Relaxed structures from a DFT study of Al substituting for Si at the Σ5 (310)[001] symmetric tilt grain boundary in fluorite NiSi2

They can include metastable forms and reference structures, such as a clean host or a free molecule. Learned potentials proposed many of the starting structures, and made any amorphous part.

A periodic cell (AlNi56Si111), relaxed in r2SCAN with the first 26 atoms held:
168
Lattice="5.3861 8.5162 0 -5.3861 8.5162 0 0 0 24.5604" pbc="T T T"
Ni -2.555 5.174 0.981
Ni 2.831 5.174 0.981
Si -3.897 9 1.099
Si 1.489 9.001 1.099
Si -1.43 9.138 1.162
Si 3.956 9.138 1.162
Ni 0.074 2.162 1.95
Ni 0.074 10.678 1.95
Ni -0.148 6.167 22.592
Ni -0.148 14.683 22.592
Si -3.992 10.443 22.722
Si 1.394 10.443 22.722
Si -1.388 10.543 22.737
Si 3.998 10.544 22.737
Si -1.474 4.523 23.595
Si -1.474 13.039 23.595
Si 1.407 4.787 23.678
Ni -2.56 8.873 23.684
Ni 2.826 8.874 23.684
Si 1.407 13.303 23.678
Ni -4.142 7.049 24.383
Si -1.248 7.027 24.362
Ni 1.244 7.049 24.383
Si 4.138 7.027 24.362
Si 0.133 2.947 24.469
Si 0.133 11.463 24.469
Si -3.952 6.647 2.03
Si 1.435 6.647 2.03
Si -1.299 6.663 2.139
Si 4.088 6.662 2.14
Si -1.292 3.991 2.631
Si 1.468 3.997 2.638
Si -1.292 12.508 2.631
Si 1.468 12.513 2.638
Ni -2.608 8.313 3.022
Ni 2.78 8.313 3.022
Ni 0.085 5.72 3.651
Si -3.974 10.015 3.69
Si -1.247 10.02 3.716
Si 1.413 10.015 3.689
Si 4.141 10.019 3.717
Ni 0.086 14.235 3.651
Ni -2.612 11.724 4.501
Ni 2.774 11.723 4.502
Si -3.981 7.415 4.585
Si -1.244 7.433 4.626
Si 1.406 7.416 4.584
Si 4.144 7.434 4.627
Si -1.274 4.878 5.322
Si 1.433 4.875 5.321
Si -1.273 13.394 5.322
Si 1.434 13.391 5.322
Ni 0.099 0.618 5.436
Ni 0.098 9.134 5.431
Si -1.276 2.315 6.206
Si 1.458 2.317 6.209
Si -1.275 10.832 6.204
Si 1.456 10.832 6.21
Ni -2.626 6.559 6.267
Ni 2.762 6.558 6.264
Ni 0.081 4.019 6.994
Ni 0.082 12.534 6.992
Si -3.963 8.263 7.118
Si -1.263 8.266 7.108
Si 1.423 8.264 7.113
Si 4.123 8.263 7.113
Si -1.265 5.682 7.914
Si 1.401 5.692 7.914
Ni -2.58 9.95 7.922
Ni 2.801 9.946 7.922
Si -1.265 14.195 7.913
Si 1.401 14.206 7.918
Si -1.255 3.16 8.708
Si 1.444 3.15 8.684
Si -1.247 11.677 8.714
Si 1.445 11.67 8.686
Ni 0.045 7.39 8.774
Ni 0.041 15.9 8.781
Ni -2.612 4.814 9.559
Ni 2.773 4.814 9.555
Si -3.964 9.086 9.595
Si 1.421 9.089 9.602
Si -1.3 9.128 9.801
Si 4.074 9.114 9.802
Ni 0.138 2.342 10.296
Ni 0.154 10.876 10.312
Si -1.391 6.588 10.44
Si -3.995 6.488 10.466
Si 1.389 6.489 10.46
Si 3.996 6.578 10.454
Si 1.456 3.988 11.29
Si 1.476 12.514 11.326
Si -1.399 3.73 11.394
Ni -2.812 8.162 11.394
Ni 2.565 8.155 11.41
Si -1.411 12.252 11.406
Si -4.142 10.002 12.073
Ni -1.221 9.982 12.097
Si 1.238 10 12.09
Ni 4.154 9.982 12.104
Si -0.128 5.573 12.19
Si -0.131 14.088 12.213
Ni -2.877 11.798 13.198
Ni 2.578 11.865 13.263
Si -3.915 7.909 13.436
Si 3.92 8.029 13.381
Si -1.462 8.052 13.38
Si 1.448 7.887 13.451
Ni -0.07 6.357 14.232
Ni -0.013 14.924 14.226
Si -1.421 10.406 14.308
Si 3.963 10.383 14.31
Si -4.09 10.352 14.421
Si 1.332 10.365 14.422
Si -1.458 4.523 14.919
Si 1.304 4.522 14.901
Al -1.445 13.042 14.852
Si 1.3 13.045 14.917
Ni -2.749 8.738 15.306
Ni 2.63 8.711 15.3
Ni -0.077 2.799 15.93
Ni -0.037 11.275 15.944
Si -4.11 7.029 16
Si -1.401 7.022 15.973
Si 1.254 7.016 15.999
Si 3.99 6.998 15.959
Ni -2.759 5.31 16.783
Ni 2.592 5.328 16.81
Si -4.127 9.604 16.906
Si -1.385 9.622 16.872
Si 1.265 9.581 16.91
Si 3.992 9.612 16.864
Si -1.423 3.64 17.602
Si 1.279 3.643 17.602
Si -1.42 12.168 17.57
Si 1.286 12.154 17.602
Ni -0.096 7.892 17.722
Ni -0.087 16.414 17.711
Si -1.449 6.194 18.494
Si 1.275 6.202 18.502
Ni -2.752 10.481 18.544
Ni 2.64 10.471 18.549
Si -1.454 14.718 18.488
Si 1.283 14.714 18.481
Ni -0.081 4.491 19.283
Ni -0.076 13.015 19.27
Si -4.114 8.769 19.387
Si -1.421 8.771 19.394
Si 1.271 8.766 19.388
Si 3.974 8.764 19.396
Si -1.397 2.822 20.201
Si 1.273 2.835 20.192
Ni -2.801 7.082 20.205
Ni 2.588 7.087 20.215
Si -1.397 11.347 20.188
Si 1.272 11.353 20.188
Si -1.442 5.362 20.969
Si 1.252 5.355 20.994
Si -1.437 13.879 20.964
Si 1.249 13.871 20.992
Ni -0.034 1.126 21.056
Ni -0.038 9.647 21.051
Ni -2.77 12.219 21.838
Ni 2.612 12.219 21.839
Si -1.415 7.946 21.875
Si 3.973 7.946 21.88
Si -4.075 7.907 22.084
Si 1.31 7.91 22.086

A periodic cell (AlNi56Si111), relaxed in r2SCAN with the first 26 atoms held:
168
Lattice="5.3861 8.5162 0 -5.3861 8.5162 0 0 0 24.5604" pbc="T T T"
Ni -2.555 5.174 0.981
Ni 2.831 5.174 0.981
Si -3.897 9 1.099
Si 1.489 9.001 1.099
Si -1.43 9.138 1.162
Si 3.956 9.138 1.162
Ni 0.074 2.162 1.95
Ni 0.074 10.678 1.95
Ni -0.148 6.167 22.592
Ni -0.148 14.683 22.592
Si -3.992 10.443 22.722
Si 1.394 10.443 22.722
Si -1.388 10.543 22.737
Si 3.998 10.544 22.737
Si -1.474 4.523 23.595
Si -1.474 13.039 23.595
Si 1.407 4.787 23.678
Ni -2.56 8.873 23.684
Ni 2.826 8.874 23.684
Si 1.407 13.303 23.678
Ni -4.142 7.049 24.383
Si -1.248 7.027 24.362
Ni 1.244 7.049 24.383
Si 4.138 7.027 24.362
Si 0.133 2.947 24.469
Si 0.133 11.463 24.469
Si -3.944 6.65 2.031
Si 1.446 6.653 2.031
Si -1.287 6.659 2.139
Si 4.096 6.66 2.141
Si -1.281 3.997 2.628
Si 1.478 3.997 2.64
Si -1.281 12.51 2.632
Si 1.477 12.515 2.635
Ni -2.595 8.314 3.02
Ni 2.793 8.315 3.026
Ni 0.106 5.722 3.651
Si -3.957 10.023 3.685
Si -1.233 10.019 3.722
Si 1.427 10.022 3.687
Si 4.155 10.021 3.72
Ni 0.099 14.237 3.654
Ni -2.592 11.727 4.509
Ni 2.791 11.734 4.495
Si -3.959 7.417 4.587
Si -1.219 7.44 4.621
Si 1.427 7.417 4.59
Si 4.167 7.44 4.628
Si -1.247 4.88 5.32
Si 1.46 4.885 5.325
Si -1.251 13.397 5.33
Si 1.456 13.4 5.323
Ni 0.128 0.626 5.435
Ni 0.12 9.139 5.438
Si -1.25 2.329 6.194
Si -3.898 10.835 6.22
Si -1.246 10.841 6.215
Si 1.478 10.846 6.201
Ni -2.588 6.564 6.26
Ni 2.795 6.569 6.277
Ni 0.111 4.023 6.995
Ni 0.106 12.545 7.003
Si -3.912 8.281 7.108
Si -1.23 8.265 7.119
Si 1.452 8.27 7.115
Si 4.158 8.279 7.114
Si -1.232 5.69 7.915
Si 1.439 5.691 7.925
Ni -2.534 9.956 7.941
Ni 2.827 9.971 7.904
Si -1.225 14.211 7.926
Si 1.441 14.217 7.909
Si -1.23 3.179 8.707
Si 1.484 3.165 8.69
Si -1.204 11.674 8.745
Si 1.468 11.685 8.688
Ni 0.082 7.38 8.788
Ni 0.112 15.924 8.762
Ni -2.587 4.839 9.565
Ni 2.818 4.819 9.572
Si -3.907 9.11 9.62
Si 1.459 9.088 9.571
Si 4.139 9.134 9.742
Si -1.236 9.119 9.831
Ni 0.169 2.366 10.295
Ni 0.19 10.86 10.345
Si 4.068 6.583 10.416
Si -3.946 6.539 10.468
Si 1.441 6.502 10.489
Si -1.339 6.592 10.472
Si 1.53 3.981 11.315
Ni 2.688 8.161 11.328
Si 1.508 12.552 11.315
Si -1.376 3.767 11.391
Ni -2.74 8.21 11.44
Si -1.337 12.21 11.452
Si 1.612 10.11 11.948
Si -4.223 9.998 12.102
Ni 4.133 10.041 12.087
Si -0.063 5.556 12.219
Si -0.083 14.105 12.188
Ni -0.727 9.748 12.368
Al 1.21 7.873 13.268
Ni -2.799 11.834 13.261
Ni 2.572 11.873 13.275
Si 3.855 8.044 13.355
Si -3.979 7.921 13.45
Si -1.516 7.913 13.459
Ni -0.082 14.882 14.23
Ni -0.162 6.212 14.304
Si 1.146 10.375 14.3
Si 3.941 10.383 14.311
Si -4.089 10.366 14.428
Si -1.465 10.383 14.373
Si 1.274 4.486 14.944
Si -1.485 13.043 14.915
Si 1.27 13.029 14.917
Si -1.515 4.45 14.965
Ni 2.529 8.739 15.228
Ni -2.787 8.71 15.322
Si 1.218 7.008 15.948
Si 3.915 7.038 15.935
Ni -0.096 2.744 15.957
Si -4.161 7.004 16.003
Si -1.444 6.992 15.999
Ni -0.101 11.34 15.955
Ni -2.809 5.293 16.803
Ni 2.596 5.312 16.78
Si 3.924 9.585 16.837
Si -4.161 9.577 16.923
Si -1.411 9.622 16.873
Si 1.227 9.607 16.875
Si -1.446 3.631 17.603
Si 1.261 3.632 17.6
Si 1.249 12.144 17.625
Si -1.449 12.169 17.617
Ni -0.106 7.897 17.703
Ni -0.14 16.397 17.701
Si -1.469 6.195 18.49
Si 1.264 6.205 18.474
Si 3.91 6.186 18.49
Ni -2.768 10.473 18.548
Ni 2.614 10.467 18.541
Si 1.245 14.709 18.491
Ni -0.089 4.498 19.27
Ni -0.1 13.008 19.297
Si -4.142 8.762 19.375
Si -1.427 8.766 19.395
Si 1.254 8.762 19.377
Si 3.948 8.765 19.392
Si -1.409 2.821 20.19
Si 1.26 2.836 20.194
Ni -2.817 7.083 20.197
Ni 2.571 7.08 20.204
Si -1.413 11.334 20.204
Si 1.26 11.347 20.194
Si -1.448 5.365 20.966
Si 1.241 5.353 20.989
Si -1.453 13.882 20.975
Si 1.242 13.869 20.996
Ni -0.046 1.126 21.05
Ni -0.043 9.639 21.055
Ni -2.781 12.219 21.843
Ni 2.611 12.219 21.836
Si -1.424 7.941 21.874
Si 3.963 7.942 21.874
Si -4.081 7.91 22.085
Si 1.306 7.908 22.084

A periodic cell (AlNi56Si111), relaxed in r2SCAN with the first 26 atoms held:
168
Lattice="5.3861 8.5162 0 -5.3861 8.5162 0 0 0 24.5604" pbc="T T T"
Ni -2.555 5.174 0.981
Ni 2.831 5.174 0.981
Si -3.897 9 1.099
Si 1.489 9.001 1.099
Si -1.43 9.138 1.162
Si 3.956 9.138 1.162
Ni 0.074 2.162 1.95
Ni 0.074 10.678 1.95
Ni -0.148 6.167 22.592
Ni -0.148 14.683 22.592
Si -3.992 10.443 22.722
Si 1.394 10.443 22.722
Si -1.388 10.543 22.737
Si 3.998 10.544 22.737
Si -1.474 4.523 23.595
Si -1.474 13.039 23.595
Si 1.407 4.787 23.678
Ni -2.56 8.873 23.684
Ni 2.826 8.874 23.684
Si 1.407 13.303 23.678
Ni -4.142 7.049 24.383
Si -1.248 7.027 24.362
Ni 1.244 7.049 24.383
Si 4.138 7.027 24.362
Si 0.133 2.947 24.469
Si 0.133 11.463 24.469
Si -3.946 6.647 2.029
Si 1.432 6.645 2.028
Si -1.295 6.662 2.14
Si 4.091 6.659 2.138
Si -1.29 3.991 2.634
Si 1.47 3.999 2.63
Si -1.289 12.508 2.622
Si 1.471 12.509 2.636
Ni -2.602 8.312 3.023
Ni 2.777 8.308 3.017
Ni 0.094 14.227 3.643
Ni 0.087 5.717 3.653
Si -3.97 10.013 3.685
Si -1.24 10.016 3.717
Si 1.415 10.012 3.689
Si 4.136 10.015 3.711
Ni -2.606 11.728 4.481
Ni 2.775 11.719 4.502
Si -3.977 7.409 4.581
Si -1.239 7.434 4.633
Si 1.412 7.41 4.586
Si 4.148 7.422 4.613
Si -1.275 4.876 5.321
Si 1.44 4.869 5.317
Si -1.259 13.382 5.314
Si 1.438 13.387 5.321
Ni 0.092 0.606 5.415
Ni 0.107 9.13 5.436
Si -1.271 2.305 6.2
Si 1.449 2.317 6.178
Si -1.273 10.834 6.192
Si 1.464 10.824 6.218
Ni 2.783 6.544 6.253
Ni -2.623 6.558 6.264
Ni 0.081 4.007 6.978
Ni 0.091 12.527 6.995
Si -3.966 8.261 7.104
Si -1.257 8.266 7.127
Si 1.447 8.255 7.107
Si 4.132 8.256 7.105
Si -1.249 5.677 7.902
Si 1.428 5.661 7.898
Ni 2.82 9.943 7.929
Ni -2.616 9.969 7.864
Si -1.253 14.185 7.916
Si 1.415 14.205 7.918
Si -1.234 3.159 8.712
Si 1.445 3.152 8.68
Ni 0.099 7.34 8.743
Si -1.236 11.649 8.719
Si 1.467 11.675 8.688
Ni 0.052 15.899 8.775
Ni -2.585 4.822 9.556
Ni 2.792 4.802 9.561
Si -3.951 9.086 9.592
Si 1.421 9.08 9.599
Al -1.286 9.128 9.787
Si 4.094 9.118 9.807
Ni 0.159 2.348 10.316
Ni 0.195 10.903 10.329
Si -1.362 6.592 10.438
Si 4.01 6.58 10.443
Si -3.982 6.485 10.462
Si 1.409 6.484 10.454
Si 1.493 3.994 11.315
Si 1.507 12.525 11.322
Si -1.383 3.733 11.405
Ni -2.821 8.143 11.433
Ni 2.586 8.152 11.409
Si -1.388 12.235 11.403
Si -4.082 10.018 12.067
Si 1.263 10.003 12.075
Ni 4.165 9.985 12.112
Si -0.107 5.571 12.193
Ni -1.205 10.017 12.165
Si -0.121 14.078 12.197
Ni -2.822 11.859 13.275
Ni 2.579 11.869 13.273
Si -3.957 7.897 13.446
Si 1.44 7.893 13.438
Si -1.474 8.041 13.381
Si 3.91 8.033 13.386
Ni -0.062 6.356 14.236
Ni -0.068 14.868 14.239
Si -1.436 10.396 14.348
Si 3.963 10.388 14.317
Si -4.1 10.366 14.414
Si 1.295 10.383 14.413
Si -1.459 4.524 14.926
Si 1.299 4.526 14.916
Si -1.464 13.038 14.93
Si 1.302 13.043 14.917
Ni -2.782 8.72 15.307
Ni 2.608 8.728 15.3
Ni -0.078 2.8 15.941
Ni -0.074 11.319 15.949
Si -4.136 7.014 16.002
Si -1.409 7.02 15.967
Si 1.253 7.019 15.999
Si 3.974 7.022 15.971
Ni -2.768 5.314 16.788
Ni 2.616 5.314 16.789
Si -4.141 9.602 16.911
Si -1.403 9.62 16.868
Si 1.249 9.603 16.909
Si 3.982 9.621 16.866
Si -1.428 3.645 17.605
Si 1.278 3.642 17.606
Si -1.428 12.165 17.609
Si 1.28 12.16 17.611
Ni -0.097 7.9 17.713
Ni -0.1 16.415 17.715
Si -1.453 6.203 18.493
Si 1.278 6.204 18.488
Ni -2.756 10.478 18.548
Si -1.455 14.718 18.495
Si 1.279 14.72 18.488
Ni 2.631 10.476 18.55
Ni -0.078 4.501 19.277
Ni -0.077 13.02 19.28
Si -4.12 8.769 19.388
Si -1.421 8.77 19.396
Si 1.267 8.769 19.388
Si 3.964 8.769 19.398
Si -1.398 2.828 20.198
Si 1.269 2.838 20.194
Ni -2.802 7.085 20.206
Ni 2.582 7.084 20.208
Si -1.398 11.345 20.197
Si 1.269 11.354 20.194
Si -1.441 5.365 20.968
Si 1.25 5.356 20.996
Si -1.442 13.882 20.97
Si 1.251 13.874 20.996
Ni -0.038 1.13 21.054
Ni -0.039 9.646 21.054
Ni -2.772 12.22 21.839
Ni 2.614 12.22 21.839
Si -1.416 7.946 21.877
Si 3.97 7.946 21.877
Si -4.077 7.909 22.085
Si 1.308 7.909 22.085

A periodic cell (AlNi56Si111), relaxed in r2SCAN with the first 26 atoms held:
168
Lattice="5.3861 8.5162 0 -5.3861 8.5162 0 0 0 24.5604" pbc="T T T"
Ni -2.555 5.174 0.981
Ni 2.831 5.174 0.981
Si -3.897 9 1.099
Si 1.489 9.001 1.099
Si -1.43 9.138 1.162
Si 3.956 9.138 1.162
Ni 0.074 2.162 1.95
Ni 0.074 10.678 1.95
Ni -0.148 6.167 22.592
Ni -0.148 14.683 22.592
Si -3.992 10.443 22.722
Si 1.394 10.443 22.722
Si -1.388 10.543 22.737
Si 3.998 10.544 22.737
Si -1.474 4.523 23.595
Si -1.474 13.039 23.595
Si 1.407 4.787 23.678
Ni -2.56 8.873 23.684
Ni 2.826 8.874 23.684
Si 1.407 13.303 23.678
Ni -4.142 7.049 24.383
Si -1.248 7.027 24.362
Ni 1.244 7.049 24.383
Si 4.138 7.027 24.362
Si 0.133 2.947 24.469
Si 0.133 11.463 24.469
Si -3.951 6.647 2.03
Si 1.434 6.644 2.028
Si -1.299 6.662 2.138
Si 4.093 6.658 2.138
Si -1.292 3.988 2.629
Si 1.469 3.995 2.631
Si -1.291 12.508 2.626
Si 1.47 12.511 2.639
Ni -2.607 8.311 3.022
Ni 2.783 8.307 3.017
Ni 0.084 5.71 3.643
Si -3.973 10.013 3.688
Si -1.244 10.014 3.714
Si 1.42 10.01 3.683
Si 4.142 10.014 3.715
Ni 0.089 14.233 3.652
Ni -2.61 11.724 4.487
Ni 2.778 11.717 4.498
Si -3.977 7.413 4.59
Si -1.237 7.427 4.62
Si 1.408 7.403 4.574
Si 4.143 7.428 4.625
Si -1.269 4.869 5.32
Si 1.43 4.864 5.316
Si -1.271 13.387 5.318
Si 1.443 13.387 5.317
Ni 0.1 0.614 5.428
Ni 0.111 9.123 5.42
Si -1.271 2.308 6.207
Si -3.921 10.828 6.205
Si -1.26 10.831 6.182
Si 1.461 10.823 6.203
Ni 2.754 6.546 6.255
Ni -2.614 6.552 6.257
Ni 0.083 4.009 6.993
Ni 0.092 12.527 6.981
Si -3.957 8.259 7.116
Si -1.251 8.257 7.103
Si 1.429 8.256 7.109
Si 4.117 8.259 7.102
Si -1.262 5.68 7.911
Si 1.406 5.672 7.916
Ni 2.8 9.947 7.919
Ni -2.544 9.96 7.882
Si -1.277 14.17 7.901
Si 1.401 14.206 7.905
Si 1.438 3.121 8.696
Si -1.253 3.162 8.714
Si -1.236 11.671 8.708
Si 1.448 11.672 8.682
Ni 0.011 15.861 8.749
Ni 0.057 7.379 8.773
Ni -2.616 4.825 9.555
Ni 2.769 4.794 9.559
Al -3.961 9.081 9.615
Si 1.427 9.082 9.595
Si -1.296 9.115 9.804
Si 4.096 9.125 9.793
Ni 0.11 2.394 10.342
Ni 0.165 10.864 10.312
Si -1.378 6.581 10.447
Si 3.992 6.574 10.433
Si -3.995 6.511 10.452
Si 1.396 6.481 10.459
Si 1.475 3.996 11.323
Si 1.476 12.522 11.311
Si -1.413 3.763 11.414
Ni 2.575 8.153 11.399
Si -1.398 12.246 11.393
Ni -2.77 8.122 11.466
Si -4.125 10.004 12.078
Ni -1.215 9.991 12.113
Si 1.288 10.018 12.074
Ni 4.133 9.992 12.118
Si -0.107 5.58 12.205
Si -0.123 14.093 12.189
Ni -2.815 11.857 13.262
Ni 2.56 11.873 13.269
Si 1.442 7.899 13.44
Si -1.459 8.039 13.409
Si 3.908 8.037 13.379
Si -3.931 7.889 13.462
Ni -0.051 6.356 14.247
Ni -0.066 14.873 14.235
Si -1.421 10.389 14.319
Si 3.958 10.396 14.316
Si -4.08 10.367 14.414
Si 1.296 10.376 14.418
Si -1.458 4.525 14.925
Si 1.308 4.524 14.916
Si -1.46 13.039 14.922
Si 1.3 13.048 14.918
Ni -2.767 8.728 15.317
Ni 2.612 8.73 15.303
Ni -0.072 2.798 15.933
Ni -0.077 11.319 15.941
Si -4.131 7.018 16
Si -1.401 7.022 15.976
Si 1.26 7.02 16.007
Si 3.979 7.023 15.969
Ni -2.765 5.316 16.787
Ni 2.623 5.313 16.788
Si -4.134 9.605 16.913
Si -1.398 9.625 16.877
Si 1.25 9.604 16.909
Si 3.988 9.622 16.865
Si -1.423 3.646 17.6
Si 1.28 3.644 17.605
Si -1.426 12.163 17.608
Si 1.282 12.161 17.606
Ni -0.091 7.902 17.72
Ni -0.094 16.416 17.714
Si -1.451 6.204 18.495
Si 1.283 6.203 18.488
Ni 2.634 10.479 18.547
Si -1.45 14.718 18.494
Si 1.282 14.721 18.488
Ni -2.756 10.481 18.555
Ni -0.076 4.502 19.276
Ni -0.074 13.018 19.278
Si -4.118 8.77 19.389
Si -1.42 8.772 19.398
Si 1.272 8.771 19.391
Si 3.967 8.77 19.395
Si -1.397 2.83 20.196
Si 1.269 2.84 20.196
Ni -2.801 7.086 20.208
Ni 2.586 7.084 20.207
Si -1.396 11.348 20.2
Si 1.272 11.354 20.193
Si -1.44 5.365 20.968
Si 1.251 5.357 20.995
Si -1.439 13.881 20.968
Si 1.252 13.874 20.996
Ni -0.039 1.13 21.054
Ni -0.037 9.647 21.054
Ni -2.772 12.221 21.841
Ni 2.615 12.22 21.839
Si -1.415 7.946 21.878
Si 3.971 7.946 21.878
Si -4.077 7.909 22.085
Si 1.31 7.908 22.084

A periodic cell (AlNi56Si111), relaxed in r2SCAN with the first 26 atoms held:
168
Lattice="5.3861 8.5162 0 -5.3861 8.5162 0 0 0 24.5604" pbc="T T T"
Ni -2.555 5.174 0.981
Ni 2.831 5.174 0.981
Si -3.897 9 1.099
Si 1.489 9.001 1.099
Si -1.43 9.138 1.162
Si 3.956 9.138 1.162
Ni 0.074 2.162 1.95
Ni 0.074 10.678 1.95
Ni -0.148 6.167 22.592
Ni -0.148 14.683 22.592
Si -3.992 10.443 22.722
Si 1.394 10.443 22.722
Si -1.388 10.543 22.737
Si 3.998 10.544 22.737
Si -1.474 4.523 23.595
Si -1.474 13.039 23.595
Si 1.407 4.787 23.678
Ni -2.56 8.873 23.684
Ni 2.826 8.874 23.684
Si 1.407 13.303 23.678
Ni -4.142 7.049 24.383
Si -1.248 7.027 24.362
Ni 1.244 7.049 24.383
Si 4.138 7.027 24.362
Si 0.133 2.947 24.469
Si 0.133 11.463 24.469
Si -3.95 6.646 2.03
Si 1.438 6.648 2.026
Si -1.297 6.665 2.136
Si 4.094 6.657 2.138
Si -1.29 3.99 2.631
Si 1.473 3.995 2.637
Si -1.289 12.506 2.63
Si 1.467 12.51 2.635
Ni -2.606 8.313 3.022
Ni 2.787 8.307 3.015
Ni 0.09 5.719 3.639
Si -3.97 10.018 3.694
Si -1.24 10.015 3.717
Si 1.418 10.007 3.68
Si 4.142 10.014 3.715
Ni 0.088 14.229 3.65
Ni -2.602 11.722 4.497
Ni 2.771 11.713 4.49
Si -3.981 7.412 4.582
Si -1.237 7.428 4.621
Si 1.418 7.405 4.577
Si 4.15 7.431 4.623
Si -1.279 4.875 5.3
Si 1.439 4.874 5.316
Si -1.268 13.388 5.328
Si 1.439 13.383 5.316
Ni 0.102 0.617 5.427
Ni 0.116 9.123 5.422
Si -1.274 2.315 6.202
Si -3.918 10.83 6.214
Si -1.26 10.825 6.201
Si 1.464 10.826 6.206
Ni -2.625 6.551 6.253
Ni 2.774 6.559 6.262
Ni 0.061 4.034 6.957
Ni 0.095 12.53 6.992
Si -1.239 8.238 7.096
Si -3.947 8.268 7.108
Si 1.434 8.255 7.115
Si 4.135 8.269 7.108
Si -1.258 5.68 7.907
Si 1.422 5.676 7.918
Ni -2.53 9.908 7.905
Ni 2.805 9.945 7.924
Si -1.244 14.202 7.912
Si 1.411 14.208 7.912
Al 1.457 3.149 8.706
Si -1.228 3.159 8.715
Si -1.243 11.677 8.715
Si 1.454 11.669 8.687
Ni 0.062 7.378 8.775
Ni 0.063 15.917 8.77
Ni -2.605 4.817 9.557
Ni 2.834 4.858 9.584
Si -3.953 9.111 9.589
Si 1.425 9.082 9.6
Si -1.289 9.12 9.801
Si 4.074 9.114 9.807
Ni 0.165 10.867 10.317
Ni 0.103 2.315 10.361
Si -1.375 6.586 10.442
Si -3.983 6.499 10.453
Si 1.41 6.487 10.459
Si 4.026 6.613 10.457
Si 1.484 3.983 11.288
Si 1.483 12.52 11.315
Si -1.407 3.733 11.412
Ni -2.809 8.163 11.404
Ni 2.566 8.159 11.415
Si -1.385 12.26 11.402
Si -4.135 10 12.092
Ni -1.229 9.991 12.105
Si 1.285 10.021 12.081
Ni 4.119 9.984 12.142
Si -0.109 5.563 12.19
Si -0.105 14.096 12.202
Ni -2.822 11.857 13.252
Ni 2.553 11.869 13.276
Si -3.945 7.891 13.443
Si 1.429 7.895 13.443
Si -1.479 8.034 13.381
Si 3.898 8.03 13.393
Ni -0.068 6.35 14.233
Ni -0.065 14.874 14.243
Si -1.429 10.388 14.312
Si 3.947 10.394 14.331
Si -4.082 10.377 14.426
Si 1.287 10.372 14.422
Si -1.466 4.522 14.924
Si 1.299 4.524 14.911
Si -1.467 13.038 14.919
Si 1.292 13.043 14.923
Ni -2.773 8.723 15.305
Ni 2.6 8.723 15.309
Ni -0.079 2.798 15.94
Ni -0.087 11.316 15.94
Si -4.134 7.019 16.004
Si -1.409 7.018 15.971
Si 1.246 7.013 16.001
Si 3.974 7.022 15.974
Ni -2.771 5.312 16.788
Ni 2.614 5.312 16.784
Si -4.139 9.6 16.909
Si -1.404 9.619 16.87
Si 1.241 9.602 16.912
Si 3.981 9.619 16.868
Si -1.43 3.645 17.606
Si 1.276 3.642 17.607
Si -1.433 12.161 17.606
Si 1.275 12.158 17.605
Ni -0.099 7.897 17.718
Ni -0.098 16.416 17.717
Si -1.456 6.2 18.495
Si 1.278 6.202 18.488
Ni -2.76 10.476 18.549
Ni 2.627 10.477 18.548
Si -1.456 14.717 18.492
Si 1.278 14.719 18.489
Ni -0.079 4.501 19.278
Ni -0.079 13.017 19.276
Si -4.121 8.768 19.391
Si -1.424 8.769 19.397
Si 1.266 8.767 19.39
Si 3.963 8.771 19.398
Si -1.4 2.828 20.197
Si 1.268 2.837 20.195
Ni -2.805 7.084 20.208
Ni 2.583 7.083 20.207
Si -1.4 11.344 20.197
Si 1.268 11.354 20.194
Si -1.442 5.365 20.969
Si 1.25 5.356 20.996
Si -1.441 13.881 20.968
Si 1.248 13.872 20.995
Ni -0.04 1.13 21.055
Ni -0.04 9.646 21.054
Ni -2.772 12.22 21.839
Ni 2.613 12.22 21.839
Si -1.416 7.945 21.878
Si 3.97 7.945 21.877
Si -4.078 7.909 22.085
Si 1.308 7.908 22.084
